Relaxed point defects in MoSSe (Pnma)

Each is one defect in a periodic cell, named by the atoms that it adds and removes. Nearby atoms may have rearranged, and its site needn't be the most stable one. Unless it was free, the lattice is the bulk crystal's, which may come from another functional.

One interstitial S atom (Mo24S25Se24, charge -2), relaxed in r2SCAN+rVV10:
73
Lattice="0 0 11.1961 0 -9.7129 5.5981 12.9102 0 0" pbc="T T T"
S 1.59 -2.45 2.277
Se 4.818 -2.418 2.285
Mo 9.784 -2.423 2.383
Mo 3.12 -4.049 3.209
Mo 3.062 -0.829 3.224
Se 8.084 -4.041 3.33
S 11.314 -4.039 3.299
Se 8.085 -0.792 3.316
S 11.307 -0.821 3.33
Se 1.376 -7.282 5.063
S 4.538 -7.288 5.055
S 4.614 -4.059 5.088
Se 1.409 -4.027 5.069
Se 1.4 -0.808 5.097
S 4.622 -0.81 5.062
Mo 9.845 -7.281 5.192
Mo 9.844 -4.027 5.176
Mo 9.79 -0.801 5.191
Mo 3.068 -8.903 6.019
Mo 3.077 -5.667 6.018
Mo 3.114 -2.422 6.02
S 8.347 -8.907 6.115
Se 11.531 -8.915 6.128
Se 11.538 -5.651 6.127
S 8.361 -5.644 6.113
S 8.284 -2.433 6.111
Se 11.503 -2.408 6.129
S 6.488 -7.282 6.77
S 1.573 -8.906 7.892
Se 4.8 -8.918 7.867
S 1.581 -5.664 7.89
Se 4.821 -5.667 7.863
S 1.594 -2.406 7.874
Se 4.826 -2.434 7.884
Mo 9.817 -8.896 7.991
Mo 9.826 -5.665 7.991
Mo 9.784 -2.429 7.982
Mo 3.11 -7.287 8.801
Mo 3.066 -4.025 8.818
Mo 3.12 -0.801 8.806
Se 8.103 -7.278 8.914
S 11.332 -7.284 8.931
Se 8.087 -4.061 8.911
S 11.309 -4.031 8.929
Se 8.076 -0.813 8.928
S 11.309 -0.813 8.904
Se 1.416 -7.28 10.684
S 4.624 -7.283 10.665
Se 1.402 -4.044 10.687
S 4.624 -4.042 10.658
Se 1.403 -0.824 10.663
S 4.611 -0.793 10.687
Mo 9.836 -7.287 10.807
Mo 9.79 -4.055 10.789
Mo 9.838 -0.825 10.778
Mo 3.119 -8.905 11.605
Mo 3.119 -5.656 11.602
Mo 3.111 -2.429 11.615
S 8.278 -8.889 11.717
Se 11.502 -8.916 11.739
S 8.281 -5.681 11.715
Se 11.501 -5.657 11.736
S 8.28 -2.422 11.71
Se 11.501 -2.443 11.727
S 1.595 -8.912 13.461
Se 4.824 -8.894 13.475
Se 4.824 -5.669 13.474
S 1.594 -5.648 13.46
Mo 9.782 -8.907 13.592
Mo 9.785 -5.662 13.589
Mo 3.073 -7.279 14.381
S 11.31 -7.285 14.497
Se 8.088 -7.282 14.553

One interstitial S atom (Mo24S25Se24, charge -1, atomic moments summing to 0.8 μB), relaxed in r2SCAN+rVV10:
73
Lattice="0 0 11.1961 0 -9.7129 5.5981 12.9102 0 0" pbc="T T T"
S 1.62 -2.319 2.23
Se 4.847 -2.317 2.221
Mo 9.766 -2.537 2.444
Mo 3.135 -3.937 3.153
Mo 3.12 -0.708 3.159
Se 8.052 -4.154 3.379
S 11.282 -4.152 3.375
Se 8.07 -0.904 3.374
S 11.295 -0.941 3.391
Se 1.384 -7.179 5.002
S 4.542 -7.156 4.97
S 4.627 -3.952 5.031
Se 1.413 -3.92 5.006
Se 1.426 -0.704 5.015
S 4.649 -0.705 5.015
Mo 9.832 -7.417 5.244
Mo 9.79 -4.148 5.238
Mo 9.773 -0.913 5.248
Mo 3.097 -8.785 5.94
Mo 3.078 -5.55 5.956
Mo 3.125 -2.316 5.957
S 8.354 -9.06 6.168
Se 11.528 -9.03 6.186
S 8.32 -5.824 6.2
Se 11.498 -5.761 6.183
S 8.256 -2.537 6.174
Se 11.473 -2.532 6.174
S 6.533 -7.204 6.767
S 1.622 -8.791 7.827
Se 4.847 -8.756 7.783
S 1.58 -5.547 7.834
Se 4.785 -5.491 7.828
S 1.594 -2.286 7.808
Se 4.827 -2.321 7.828
Mo 9.767 -2.542 8.038
Mo 9.814 -9.019 8.054
Mo 9.807 -5.786 8.066
Mo 3.127 -7.153 8.746
Mo 3.127 -0.692 8.747
Mo 3.063 -3.9 8.766
Se 8.116 -7.405 9.011
S 11.325 -7.399 8.993
Se 8.072 -4.172 8.976
S 11.294 -4.142 8.983
Se 8.073 -0.922 8.99
S 11.302 -0.93 8.951
Se 1.428 -7.181 10.621
S 4.639 -7.167 10.61
Se 1.403 -3.935 10.644
S 4.625 -3.932 10.603
Se 1.418 -0.714 10.612
S 4.628 -0.688 10.619
Mo 9.781 -4.161 10.846
Mo 9.835 -0.95 10.832
Mo 9.826 -7.401 10.871
Mo 3.135 -8.799 11.542
Mo 3.124 -5.551 11.547
Mo 3.126 -2.318 11.56
S 8.27 -9.001 11.781
Se 11.495 -9.03 11.793
S 8.273 -5.79 11.775
Se 11.491 -5.76 11.798
Se 11.496 -2.558 11.795
S 8.273 -2.534 11.766
S 1.605 -8.805 13.395
Se 4.832 -8.784 13.416
Se 4.832 -5.562 13.411
S 1.602 -5.533 13.405
Mo 9.776 -9.017 13.647
Mo 9.768 -5.772 13.65
Mo 3.079 -7.169 14.315
Se 8.076 -7.4 14.605
S 11.299 -7.393 14.553

One interstitial Se atom (Mo24S24Se25, charge -2), relaxed in r2SCAN+rVV10:
73
Lattice="0 0 11.1961 0 -9.7129 5.5981 12.9102 0 0" pbc="T T T"
S 1.567 -2.452 2.28
Se 4.798 -2.421 2.292
Mo 9.807 -2.423 2.38
Mo 3.097 -4.051 3.212
Mo 3.036 -0.834 3.232
Se 8.108 -4.039 3.329
S 11.34 -4.038 3.292
Se 8.111 -0.787 3.311
S 11.335 -0.827 3.334
Se 1.336 -7.282 5.058
S 4.466 -7.288 5.052
S 4.586 -4.069 5.095
Se 1.381 -4.017 5.068
Se 1.379 -0.809 5.103
S 4.602 -0.813 5.067
Mo 9.895 -7.281 5.186
Mo 9.878 -4.017 5.171
Mo 9.811 -0.799 5.191
Mo 3.02 -8.91 6.025
Mo 3.028 -5.661 6.023
Mo 3.093 -2.422 6.024
S 8.411 -8.917 6.111
Se 11.569 -8.925 6.128
S 8.425 -5.636 6.11
Se 11.576 -5.642 6.126
S 8.307 -2.432 6.108
Se 11.528 -2.402 6.129
Se 6.492 -7.282 6.673
S 1.535 -8.912 7.904
Se 4.752 -8.924 7.875
S 1.541 -5.658 7.902
Se 4.771 -5.658 7.872
S 1.571 -2.403 7.877
Se 4.805 -2.431 7.89
Mo 9.859 -8.897 7.995
Mo 9.868 -5.664 7.995
Mo 9.808 -2.429 7.979
Mo 3.069 -7.287 8.807
Mo 3.039 -4.019 8.826
Mo 3.098 -0.8 8.809
Se 8.136 -7.278 8.907
S 11.37 -7.284 8.938
Se 8.113 -4.067 8.906
S 11.337 -4.024 8.934
Se 8.1 -0.814 8.927
S 11.334 -0.814 8.898
Se 1.392 -7.28 10.695
S 4.598 -7.283 10.663
Se 1.381 -4.041 10.694
S 4.604 -4.038 10.662
Se 1.375 -0.833 10.661
S 4.584 -0.783 10.695
Mo 9.859 -7.289 10.807
Mo 9.81 -4.057 10.788
Mo 9.872 -0.835 10.774
Mo 3.097 -8.906 11.607
Mo 3.097 -5.655 11.605
Mo 3.091 -2.428 11.62
S 8.298 -8.889 11.719
Se 11.522 -8.916 11.738
S 8.302 -5.682 11.716
Se 11.52 -5.659 11.736
Se 11.525 -2.451 11.729
S 8.302 -2.422 11.708
S 1.568 -8.917 13.459
Se 4.8 -8.89 13.478
Se 4.801 -5.671 13.477
S 1.566 -5.643 13.458
Mo 9.806 -8.906 13.591
Mo 9.808 -5.663 13.589
Mo 3.035 -7.279 14.374
S 11.342 -7.285 14.487
Se 8.117 -7.282 14.564

One interstitial Se atom (Mo24S24Se25, charge -1, atomic moments summing to 0.8 μB), loosely relaxed in r2SCAN+rVV10:
73
Lattice="0 0 11.1961 0 -9.7129 5.5981 12.9102 0 0" pbc="T T T"
S 1.564 -2.512 2.231
Se 4.795 -2.477 2.259
Mo 9.8 -2.366 2.42
Mo 3.095 -4.105 3.172
Mo 3.027 -0.897 3.202
S 11.334 -3.981 3.33
Se 8.105 -3.982 3.372
S 11.337 -0.78 3.38
Se 8.106 -0.734 3.356
Se 1.333 -7.324 5.019
S 4.442 -7.34 4.994
Se 1.384 -4.065 5.034
S 4.592 -4.112 5.047
S 4.601 -0.864 5.029
Se 1.375 -0.859 5.08
Mo 9.903 -7.201 5.218
Mo 9.872 -3.955 5.215
Mo 9.805 -0.749 5.231
Mo 3.014 -8.964 5.985
Mo 3.038 -5.707 5.972
Mo 3.101 -2.473 5.988
S 8.417 -5.564 6.144
S 8.299 -2.377 6.148
Se 11.552 -8.871 6.169
S 8.43 -8.811 6.188
Se 11.575 -5.577 6.173
Se 11.521 -2.345 6.183
Se 6.547 -7.472 6.543
Se 4.805 -5.745 7.805
Se 4.828 -2.472 7.843
S 1.532 -8.965 7.872
Se 4.726 -9.026 7.854
S 1.578 -5.708 7.863
S 1.599 -2.475 7.852
Mo 9.853 -5.606 8.036
Mo 9.79 -2.372 8.024
Mo 9.868 -8.839 8.066
Mo 3.087 -7.351 8.77
Mo 3.101 -4.086 8.777
Mo 3.109 -0.853 8.775
Se 8.095 -4.011 8.948
S 11.313 -0.758 8.948
Se 8.142 -7.226 8.965
S 11.362 -7.215 8.99
S 11.319 -3.966 8.976
Se 8.078 -0.754 8.967
Se 1.404 -7.323 10.65
S 4.61 -7.339 10.627
Se 1.409 -4.09 10.631
S 4.627 -4.086 10.634
Se 1.378 -0.884 10.62
S 4.593 -0.825 10.661
Mo 9.836 -7.225 10.849
Mo 9.793 -3.999 10.829
Mo 9.837 -0.777 10.817
Mo 3.099 -8.956 11.569
Mo 3.11 -5.704 11.565
Mo 3.1 -2.474 11.577
Se 11.508 -8.857 11.777
S 8.29 -8.838 11.763
S 8.288 -5.623 11.765
Se 11.509 -5.599 11.768
S 8.283 -2.37 11.756
Se 11.507 -2.392 11.758
S 1.57 -8.978 13.421
Se 4.803 -8.937 13.437
S 1.566 -5.692 13.409
Se 4.804 -5.723 13.442
Mo 9.795 -8.85 13.634
Mo 9.804 -5.609 13.627
Mo 3.029 -7.33 14.324
S 11.342 -7.229 14.518
Se 8.116 -7.22 14.606

One interstitial Mo atom (Mo25S24Se24, charge +4), relaxed in r2SCAN+rVV10:
73
Lattice="0 0 11.1961 0 -9.7129 5.5981 12.9102 0 0" pbc="T T T"
Se 4.996 -2.462 2.189
S 1.746 -2.399 2.219
Mo 9.63 -2.43 2.496
Mo 3.26 -4.036 3.124
Mo 3.329 -0.803 3.078
S 11.139 -4.059 3.425
Se 7.924 -4.038 3.44
S 11.144 -0.819 3.45
Se 7.917 -0.826 3.452
Se 1.585 -0.772 4.949
Se 1.556 -7.264 4.982
S 4.725 -7.113 4.974
Se 1.523 -4.008 4.984
S 4.755 -4.009 4.993
S 4.782 -0.801 4.976
Mo 9.659 -7.259 5.303
Mo 9.641 -4.055 5.301
Mo 9.625 -0.824 5.311
Mo 3.303 -8.895 5.845
Mo 3.255 -2.405 5.913
Mo 3.233 -5.598 5.963
S 8.211 -8.907 6.221
S 8.131 -5.659 6.233
Se 11.366 -5.664 6.239
S 8.123 -2.447 6.234
Se 11.337 -8.912 6.257
Se 11.339 -2.435 6.253
S 1.838 -8.896 7.738
Se 5.116 -8.895 7.652
S 1.743 -5.673 7.82
Se 4.991 -5.61 7.796
S 1.742 -2.416 7.777
Se 4.97 -2.436 7.767
Mo 9.622 -8.912 8.147
Mo 9.632 -5.678 8.093
Mo 9.612 -2.441 8.108
Mo 3.326 -7.272 8.677
Mo 3.257 -4.038 8.727
Mo 3.261 -0.81 8.691
S 11.143 -7.293 9.05
Se 7.925 -4.069 9.034
S 11.139 -4.051 9.026
S 11.128 -0.817 9.021
Se 7.92 -7.28 9.051
Se 7.852 -0.791 9.054
Se 1.586 -7.306 10.545
S 4.784 -7.28 10.575
Se 1.527 -4.064 10.592
S 4.754 -4.067 10.591
S 4.72 -0.948 10.56
Se 1.552 -0.808 10.578
Mo 9.623 -7.287 10.912
Mo 9.636 -4.058 10.899
Mo 9.654 -0.85 10.897
Mo 3.291 -8.894 11.518
Mo 3.257 -5.672 11.51
Mo 3.235 -2.47 11.559
S 8.112 -8.915 11.827
Se 11.328 -8.911 11.847
S 8.119 -5.663 11.835
S 8.13 -2.446 11.83
Se 11.359 -2.446 11.835
Se 11.335 -5.674 11.851
S 1.758 -8.893 13.371
Se 5.041 -8.899 13.422
S 1.748 -5.664 13.376
Se 4.973 -5.645 13.363
Mo 9.602 -8.916 13.704
Mo 9.611 -5.669 13.705
Mo 3.269 -7.268 14.294
S 11.125 -7.294 14.616
Se 7.859 -7.326 14.658
Mo 6.145 -8.888 16.282

One interstitial Mo atom (Mo25S24Se24, charge +2, atomic moments summing to 3.6 μB), loosely relaxed in r2SCAN+rVV10:
73
Lattice="0 0 11.1961 0 -9.7129 5.5981 12.9102 0 0" pbc="T T T"
S 1.775 -2.446 2.294
Se 5.004 -2.436 2.293
Mo 9.698 -2.439 2.358
Mo 3.287 -4.052 3.219
Mo 3.302 -0.848 3.248
Se 7.994 -4.055 3.297
S 11.212 -4.046 3.293
Se 7.991 -0.823 3.3
S 11.214 -0.827 3.287
Se 1.507 -7.278 5.062
S 4.77 -7.273 5.092
Mo 9.686 -7.298 5.15
S 4.789 -4.052 5.093
Se 1.564 -4.023 5.071
Se 1.571 -0.82 5.099
S 4.804 -0.804 5.104
Mo 9.697 -4.036 5.154
Mo 9.712 -0.811 5.16
Mo 3.261 -8.906 6.005
Mo 3.257 -5.645 6.01
Mo 3.28 -2.422 6.027
S 8.181 -8.926 6.081
Se 11.408 -8.92 6.063
S 8.185 -5.665 6.083
Se 11.408 -5.674 6.057
S 8.187 -2.424 6.089
Se 11.413 -2.427 6.094
Mo 0.212 -7.277 7.437
S 1.785 -8.996 7.897
Se 4.962 -8.897 7.884
Mo 9.687 -8.939 7.943
Se 4.963 -5.654 7.882
Mo 9.691 -5.655 7.945
S 1.777 -5.544 7.906
S 1.777 -2.396 7.895
Se 5.006 -2.401 7.882
Mo 9.698 -2.441 7.954
Mo 3.254 -7.272 8.822
Mo 3.309 -3.988 8.845
Mo 3.29 -0.789 8.817
Se 8.019 -7.295 8.908
S 11.179 -7.3 8.872
Se 7.992 -4.058 8.898
S 11.214 -4.051 8.886
Se 7.994 -0.826 8.893
S 11.212 -0.831 8.888
Se 1.547 -7.273 10.7
S 4.773 -7.276 10.666
Se 1.577 -4.015 10.698
S 4.808 -4.033 10.706
Se 1.569 -0.819 10.668
S 4.796 -0.787 10.691
Mo 9.696 -0.84 10.749
Mo 9.733 -7.297 10.791
Mo 9.711 -4.07 10.757
Mo 3.269 -8.895 11.61
Mo 3.27 -5.655 11.612
Mo 3.286 -2.414 11.629
S 8.199 -8.906 11.693
Se 11.429 -8.925 11.714
S 8.2 -5.686 11.694
Se 11.428 -5.667 11.716
S 8.187 -2.454 11.685
Se 11.408 -2.45 11.691
S 1.77 -8.897 13.477
Se 4.984 -8.879 13.471
S 1.767 -5.656 13.475
Se 4.984 -5.672 13.473
Mo 9.705 -8.919 13.561
Mo 9.705 -5.674 13.563
Mo 3.278 -7.274 14.411
Se 7.992 -7.296 14.484
S 11.211 -7.297 14.491

One interstitial Mo atom (Mo25S24Se24, charge +3, atomic moments summing to 2.7 μB), loosely relaxed in r2SCAN+rVV10:
73
Lattice="0 0 11.1961 0 -9.7129 5.5981 12.9102 0 0" pbc="T T T"
S 1.758 -2.441 2.28
Se 4.979 -2.426 2.276
Mo 9.703 -2.433 2.372
Mo 3.274 -4.048 3.205
Mo 3.268 -0.832 3.228
Se 7.999 -4.047 3.317
S 11.217 -4.036 3.304
Se 7.997 -0.818 3.319
S 11.221 -0.823 3.308
Se 1.525 -7.282 5.048
S 4.785 -7.276 5.063
Se 1.557 -4.036 5.061
S 4.785 -4.041 5.072
Se 1.556 -0.812 5.089
S 4.786 -0.814 5.078
Mo 9.698 -7.297 5.165
Mo 9.709 -4.028 5.17
Mo 9.719 -0.809 5.18
Mo 3.276 -8.901 5.982
Mo 3.272 -5.654 5.984
Mo 3.262 -2.425 6.01
S 8.195 -8.926 6.1
Se 11.422 -8.93 6.081
S 8.195 -5.663 6.098
Se 11.41 -5.659 6.079
S 8.192 -2.425 6.103
Se 11.42 -2.42 6.113
Mo 0.11 -7.271 7.324
S 1.8 -8.916 7.873
Se 4.974 -8.912 7.868
S 1.8 -5.641 7.879
Se 4.972 -5.642 7.868
S 1.757 -2.4 7.878
Se 4.981 -2.416 7.87
Mo 9.694 -8.935 7.969
Mo 9.691 -5.654 7.972
Mo 9.703 -2.443 7.971
Mo 3.298 -7.277 8.825
Mo 3.268 -4.006 8.826
Mo 3.277 -0.795 8.802
Se 8.019 -7.295 8.929
S 11.188 -7.295 8.9
Se 7.994 -4.058 8.916
S 11.217 -4.051 8.907
Se 7.999 -0.827 8.916
S 11.215 -0.837 8.903
Se 1.565 -7.278 10.686
S 4.798 -7.277 10.678
Se 1.557 -4.025 10.687
S 4.787 -4.029 10.676
Se 1.562 -0.808 10.658
S 4.789 -0.803 10.67
Mo 9.736 -7.295 10.811
Mo 9.717 -4.067 10.777
Mo 9.709 -0.845 10.769
Mo 3.272 -8.899 11.597
Mo 3.27 -5.655 11.597
Mo 3.265 -2.417 11.61
S 8.204 -8.905 11.714
Se 11.433 -8.922 11.737
S 8.203 -5.683 11.715
Se 11.432 -5.665 11.737
Se 11.418 -2.457 11.708
S 8.191 -2.448 11.7
S 1.768 -8.897 13.458
Se 4.983 -8.891 13.461
S 1.765 -5.659 13.457
Se 4.982 -5.663 13.46
Mo 9.71 -8.917 13.583
Mo 9.71 -5.67 13.584
Mo 3.278 -7.275 14.389
Se 7.998 -7.294 14.507
S 11.22 -7.294 14.507

One interstitial Mo atom (Mo25S24Se24, charge +1, atomic moments summing to 2.7 μB), loosely relaxed in r2SCAN+rVV10:
73
Lattice="0 0 11.1961 0 -9.7129 5.5981 12.9102 0 0" pbc="T T T"
S 1.765 -2.432 2.277
Se 4.992 -2.432 2.276
Mo 9.713 -2.449 2.373
Mo 3.271 -4.043 3.197
Mo 3.296 -0.837 3.241
Se 8.012 -4.071 3.309
S 11.231 -4.059 3.306
Se 7.997 -0.842 3.317
S 11.224 -0.828 3.297
Se 1.545 -4.014 5.049
Se 1.487 -7.283 5.075
S 4.752 -7.263 5.083
S 4.77 -4.044 5.071
Se 1.55 -0.811 5.078
S 4.789 -0.787 5.097
Mo 9.71 -7.308 5.169
Mo 9.719 -4.056 5.171
Mo 9.726 -0.824 5.171
Mo 3.251 -8.912 5.988
Mo 3.237 -5.628 6.001
Mo 3.263 -2.412 6.004
S 8.195 -8.931 6.089
Se 11.43 -8.913 6.11
S 8.2 -5.68 6.091
Se 11.435 -5.7 6.105
S 8.208 -2.442 6.102
Se 11.43 -2.442 6.107
Mo 0.329 -7.242 7.642
S 1.744 -9.042 7.848
Se 4.947 -8.887 7.869
Se 4.945 -5.642 7.871
S 1.751 -5.479 7.885
S 1.765 -2.383 7.877
Se 4.997 -2.384 7.859
Mo 9.683 -8.951 7.959
Mo 9.69 -5.662 7.963
Mo 9.713 -2.453 7.971
Mo 3.217 -7.264 8.762
Mo 3.303 -3.967 8.841
Mo 3.277 -0.78 8.795
Se 8.02 -7.305 8.924
S 11.203 -7.309 8.867
Se 7.997 -4.06 8.913
S 11.224 -4.069 8.898
Se 8.014 -0.83 8.907
S 11.231 -0.839 8.904
Se 1.508 -7.266 10.646
S 4.729 -7.269 10.63
Se 1.555 -0.816 10.645
Se 1.558 -4.005 10.681
S 4.796 -4.033 10.7
S 4.786 -0.786 10.666
Mo 9.75 -7.304 10.792
Mo 9.724 -4.076 10.768
Mo 9.719 -0.839 10.767
Mo 3.243 -8.889 11.59
Mo 3.243 -5.646 11.59
Mo 3.273 -2.409 11.608
S 8.219 -8.916 11.705
Se 11.444 -8.934 11.717
S 8.217 -5.696 11.705
Se 11.445 -5.676 11.716
S 8.207 -2.456 11.699
Se 11.425 -2.455 11.705
Se 4.963 -8.863 13.449
S 1.749 -8.883 13.466
S 1.745 -5.651 13.463
Se 4.962 -5.667 13.45
Mo 9.724 -8.928 13.571
Mo 9.725 -5.684 13.571
Mo 3.258 -7.262 14.404
Se 8.014 -7.305 14.496
S 11.23 -7.306 14.505

Se in place of one Mo atom (Mo23S24Se25, charge -2), loosely relaxed in r2SCAN+rVV10:
72
Lattice="0 0 11.1961 0 -9.7129 5.5981 12.9102 0 0" pbc="T T T"
S 1.743 -2.386 2.27
Se 4.926 -2.386 2.27
Mo 9.668 -2.433 2.391
Mo 3.239 -4.012 3.208
Se 7.963 -4.054 3.327
S 11.188 -4.051 3.317
Mo 3.237 -0.794 3.257
Se 7.955 -0.811 3.321
S 11.186 -0.812 3.316
Se 1.498 -3.991 5.048
Se 1.494 -7.167 5.06
S 4.786 -7.12 5.052
S 4.772 -3.982 5.057
Se 1.517 -0.782 5.092
S 4.757 -0.781 5.098
Mo 9.682 -7.291 5.188
Mo 9.683 -4.054 5.186
Mo 9.677 -0.813 5.183
Se 3.253 -8.97 5.421
Mo 3.23 -5.54 5.997
Mo 3.23 -2.402 5.996
S 8.163 -8.908 6.117
Se 11.391 -8.908 6.127
S 8.166 -5.671 6.118
Se 11.39 -5.672 6.123
S 8.166 -2.436 6.115
Se 11.385 -2.43 6.121
Se 4.943 -2.449 7.843
Se 4.948 -8.889 7.934
S 1.742 -5.683 7.877
Se 4.929 -5.682 7.873
S 1.719 -2.452 7.852
S 1.715 -8.887 7.963
Mo 9.668 -8.908 7.987
Mo 9.674 -5.671 7.986
Mo 9.671 -2.432 7.986
Mo 3.24 -4.063 8.799
Mo 3.236 -0.868 8.783
Mo 3.24 -7.274 8.865
Se 7.957 -7.291 8.917
S 11.188 -7.291 8.916
Se 7.963 -4.053 8.921
S 11.19 -4.049 8.917
Se 7.966 -0.814 8.922
S 11.188 -0.811 8.916
Se 1.507 -4.088 10.649
Se 1.436 -0.968 10.613
S 4.844 -1.002 10.616
Se 1.522 -7.287 10.699
S 4.754 -7.284 10.709
S 4.766 -4.097 10.657
Mo 9.678 -7.289 10.781
Mo 9.68 -4.05 10.785
Mo 9.681 -0.813 10.785
Mo 3.231 -8.89 11.631
Mo 3.231 -5.664 11.611
Mo 3.234 -2.529 11.593
S 8.161 -8.906 11.714
Se 11.383 -8.908 11.717
S 8.165 -5.669 11.716
Se 11.384 -5.672 11.72
S 8.165 -2.432 11.716
Se 11.385 -2.432 11.724
S 1.723 -8.898 13.504
Se 4.935 -8.895 13.502
S 1.719 -5.626 13.471
Se 4.944 -5.629 13.468
Mo 9.671 -8.91 13.581
Mo 9.672 -5.671 13.585
Mo 3.233 -7.219 14.384
Se 7.967 -7.292 14.52
S 11.187 -7.292 14.514

Se in place of one Mo atom (Mo23S24Se25, charge -1, atomic moments summing to 0.8 μB), loosely relaxed in r2SCAN+rVV10:
72
Lattice="0 0 11.1961 0 -9.7129 5.5981 12.9102 0 0" pbc="T T T"
S 1.741 -2.384 2.269
Se 4.927 -2.384 2.268
Mo 9.671 -2.431 2.389
Mo 3.238 -4.008 3.204
Se 7.967 -4.051 3.325
S 11.187 -4.051 3.317
Mo 3.239 -0.783 3.265
Se 7.961 -0.812 3.322
S 11.188 -0.812 3.318
Se 1.482 -7.148 5.044
S 4.794 -7.109 5.039
Se 1.502 -3.985 5.048
S 4.764 -3.978 5.057
Se 1.516 -0.786 5.104
S 4.757 -0.788 5.111
Mo 9.681 -7.29 5.188
Mo 9.682 -4.053 5.186
Mo 9.679 -0.813 5.184
Se 3.228 -8.941 5.383
Mo 3.23 -5.549 5.986
Mo 3.228 -2.403 6.012
S 8.164 -8.908 6.118
Se 11.388 -8.908 6.126
S 8.167 -5.67 6.118
Se 11.387 -5.671 6.122
S 8.166 -2.434 6.116
Se 11.384 -2.431 6.121
Se 4.947 -2.454 7.849
Se 4.933 -8.893 7.947
S 1.742 -5.691 7.872
Se 4.927 -5.692 7.867
S 1.714 -2.455 7.859
S 1.743 -8.891 7.961
Mo 9.67 -8.908 7.987
Mo 9.674 -5.673 7.986
Mo 9.673 -2.433 7.985
Mo 3.239 -4.068 8.796
Mo 3.237 -0.869 8.778
Mo 3.24 -7.293 8.875
Se 7.963 -7.291 8.92
S 11.189 -7.291 8.917
Se 7.969 -4.053 8.921
S 11.189 -4.052 8.916
Se 7.969 -0.815 8.921
S 11.187 -0.812 8.916
Se 1.51 -4.098 10.647
Se 1.457 -0.963 10.623
S 4.821 -0.995 10.622
Se 1.519 -7.288 10.71
S 4.755 -7.286 10.721
S 4.759 -4.105 10.655
Mo 9.679 -7.29 10.783
Mo 9.681 -4.052 10.784
Mo 9.681 -0.813 10.785
Mo 3.231 -8.893 11.635
Mo 3.228 -5.668 11.615
Mo 3.233 -2.528 11.589
S 8.163 -8.907 11.714
Se 11.383 -8.908 11.718
S 8.165 -5.669 11.715
Se 11.384 -5.672 11.721
S 8.166 -2.432 11.716
Se 11.385 -2.432 11.723
S 1.72 -8.898 13.501
Se 4.939 -8.896 13.5
S 1.717 -5.623 13.471
Se 4.945 -5.626 13.466
Mo 9.672 -8.909 13.582
Mo 9.672 -5.67 13.584
Mo 3.234 -7.217 14.379
Se 7.969 -7.29 14.519
S 11.187 -7.29 14.514

Mo in place of one S atom (Mo25S23Se24, charge +2), relaxed in r2SCAN+rVV10:
72
Lattice="0 0 11.1961 0 -9.7129 5.5981 12.9102 0 0" pbc="T T T"
Se 4.942 -2.46 2.189
S 1.694 -2.377 2.22
Mo 9.718 -2.444 2.406
Mo 3.181 -4.024 3.172
Mo 3.268 -0.816 3.16
Se 8.01 -4.062 3.342
S 11.229 -4.062 3.339
Se 8.002 -0.833 3.347
S 11.222 -0.805 3.335
Se 1.463 -4.041 5.027
S 4.684 -4.013 5.033
Se 1.385 -0.746 4.993
Se 1.445 -7.289 5.1
S 4.65 -7.311 5.063
S 4.7 -0.781 5.072
Mo 9.732 -7.296 5.215
Mo 9.722 -4.059 5.206
Mo 9.718 -0.821 5.21
Mo 3.158 -2.404 5.947
Mo 3.178 -5.655 5.959
Mo 3.134 -8.888 6.095
S 8.209 -8.918 6.131
S 8.211 -5.681 6.138
Se 11.427 -5.671 6.145
S 8.206 -2.441 6.14
Se 11.422 -2.44 6.143
Se 11.437 -8.917 6.179
Se 4.956 -8.888 7.845
S 1.699 -5.707 7.824
Se 4.946 -5.604 7.786
S 1.656 -2.42 7.834
Se 4.86 -2.394 7.828
Mo 9.69 -8.919 8.008
Mo 9.717 -5.679 8.006
Mo 9.714 -2.441 8.007
Mo 1.361 -8.877 8.509
Mo 3.279 -7.246 8.77
Mo 3.181 -4.042 8.764
Mo 3.147 -0.78 8.782
Se 8.003 -7.291 8.947
S 11.224 -7.321 8.933
Se 8.008 -4.061 8.94
S 11.228 -4.059 8.936
S 11.229 -0.825 8.941
Se 8.01 -0.824 8.951
Se 1.378 -7.299 10.601
Se 1.465 -4.03 10.617
S 4.683 -4.05 10.624
S 4.712 -7.286 10.677
Se 1.446 -0.78 10.703
S 4.648 -0.755 10.662
Mo 9.72 -7.3 10.809
Mo 9.721 -4.063 10.803
Mo 9.733 -0.828 10.813
Mo 3.166 -5.665 11.542
Mo 3.14 -8.885 11.571
Mo 3.176 -2.415 11.556
S 8.205 -8.916 11.745
Se 11.416 -8.916 11.749
S 8.206 -5.679 11.739
Se 11.424 -5.68 11.742
Se 11.429 -2.452 11.74
S 8.211 -2.441 11.736
S 1.628 -8.888 13.45
Se 4.849 -8.89 13.448
Se 4.863 -5.67 13.432
S 1.657 -5.645 13.432
Mo 9.714 -8.917 13.614
Mo 9.716 -5.682 13.606
Mo 3.146 -7.283 14.382
Se 8.01 -7.297 14.549
S 11.229 -7.296 14.54
